Relaxed crystal structures

NbVS4 (Pmma), relaxed in r2SCAN+rVV10:
{"group": "Pmma", "cell": {"a": 12.09, "b": 3.275, "c": 5.655}, "sites": [["V", "2e", 0.25, 0, -0.0012], ["Nb", "2f", 0.25, 0.5, 0.5008], ["S", "4i", 0.1227, 0, 0.3233], ["S", "4j", 0.1258, 0.5, 0.8403]]}

NbVS4 (Pbcm), relaxed in r2SCAN+rVV10:
{"group": "Pbcm", "cell": {"a": 6.537, "b": 5.676, "c": 12.084}, "sites": [["V", "4d", 0.1256, 0.2499, 0.25], ["Nb", "4d", 0.6296, 0.2501, 0.25], ["S", "8e", 0.1168, 0.5784, 0.1259], ["S", "8e", 0.6313, 0.5881, 0.123]]}

Nb2OS2 (I4/mmm), relaxed in r2SCAN+rVV10:
{"group": "I4/mmm", "cell": {"a": 4.129, "c": 10.572}, "sites": [["Nb", "4c", 0, 0.5, 0], ["O", "2a", 0, 0, 0], ["S", "4e", 0, 0, 0.3489]]}

TaNbS4 (Pmma), relaxed in r2SCAN+rVV10:
{"group": "Pmma", "cell": {"a": 12.202, "b": 3.333, "c": 5.777}, "sites": [["Ta", "2e", 0.25, 0, 0.0037], ["Nb", "2f", 0.25, 0.5, 0.4999], ["S", "4i", 0.1216, 0, 0.3314], ["S", "4j", 0.1231, 0.5, 0.8354]]}

NbVS4 (Pmma), relaxed in r2SCAN+rVV10:
{"group": "Pmma", "cell": {"a": 12.258, "b": 3.267, "c": 11.296}, "sites": [["V", "2e", 0.25, 0, 0.9215], ["V", "2f", 0.25, 0.5, 0.1637], ["Nb", "2e", 0.25, 0, 0.4143], ["Nb", "2f", 0.25, 0.5, 0.6728], ["S", "4i", 0.1302, 0, 0.0837], ["S", "4j", 0.124, 0.5, 0.3255], ["S", "4i", 0.1224, 0, 0.5846], ["S", "4j", 0.1272, 0.5, 0.8433]]}

NbVS4 (Pmma), relaxed in r2SCAN+rVV10:
{"group": "Pmma", "cell": {"a": 12.246, "b": 3.27, "c": 16.938}, "sites": [["V", "2e", 0.25, 0, 0.1177], ["V", "2f", 0.25, 0.5, 0.2795], ["V", "2e", 0.25, 0, 0.441], ["Nb", "2f", 0.25, 0.5, 0.6079], ["Nb", "2e", 0.25, 0, 0.779], ["Nb", "2f", 0.25, 0.5, 0.9502], ["S", "4i", 0.1301, 0, 0.2262], ["S", "4j", 0.1301, 0.5, 0.3875], ["S", "4i", 0.1241, 0, 0.549], ["S", "4j", 0.1218, 0.5, 0.7213], ["S", "4i", 0.1217, 0, 0.893], ["S", "4j", 0.1277, 0.5, 0.065]]}

NbVS4 (Pmmn), relaxed in r2SCAN+rVV10:
{"group": "Pmmn", "origin": 2, "cell": {"a": 12.076, "b": 3.269, "c": 11.304}, "sites": [["V", "2a", 0.25, 0.25, 0.8791], ["V", "2b", 0.25, 0.75, 0.1215], ["Nb", "2a", 0.25, 0.25, 0.3722], ["Nb", "2b", 0.25, 0.75, 0.6302], ["S", "4f", 0.1286, 0.25, 0.0413], ["S", "4f", 0.8779, 0.25, 0.7166], ["S", "4f", 0.1205, 0.25, 0.5425], ["S", "4f", 0.8743, 0.25, 0.1992]]}

NbVS4 (Pmma), relaxed in HSE06+D3:
{"group": "Pmma", "cell": {"a": 11.781, "b": 3.213, "c": 11.071}, "sites": [["V", "2e", 0.25, 0, 0.9221], ["V", "2f", 0.25, 0.5, 0.163], ["Nb", "2e", 0.25, 0, 0.4136], ["Nb", "2f", 0.25, 0.5, 0.6733], ["S", "4i", 0.1258, 0, 0.0837], ["S", "4j", 0.1192, 0.5, 0.3253], ["S", "4i", 0.1178, 0, 0.5849], ["S", "4j", 0.1227, 0.5, 0.8434]]}

MnNb2S4 (P-3m1), relaxed in r2SCAN+rVV10:
{"group": "P-3m1", "cell": {"a": 3.363, "c": 12.347}, "sites": [["Mn", "1a", 0, 0, 0], ["Nb", "2c", 0, 0, 0.2583], ["S", "2d", "1/3", "2/3", 0.1279], ["S", "2d", "1/3", "2/3", 0.3824]]}
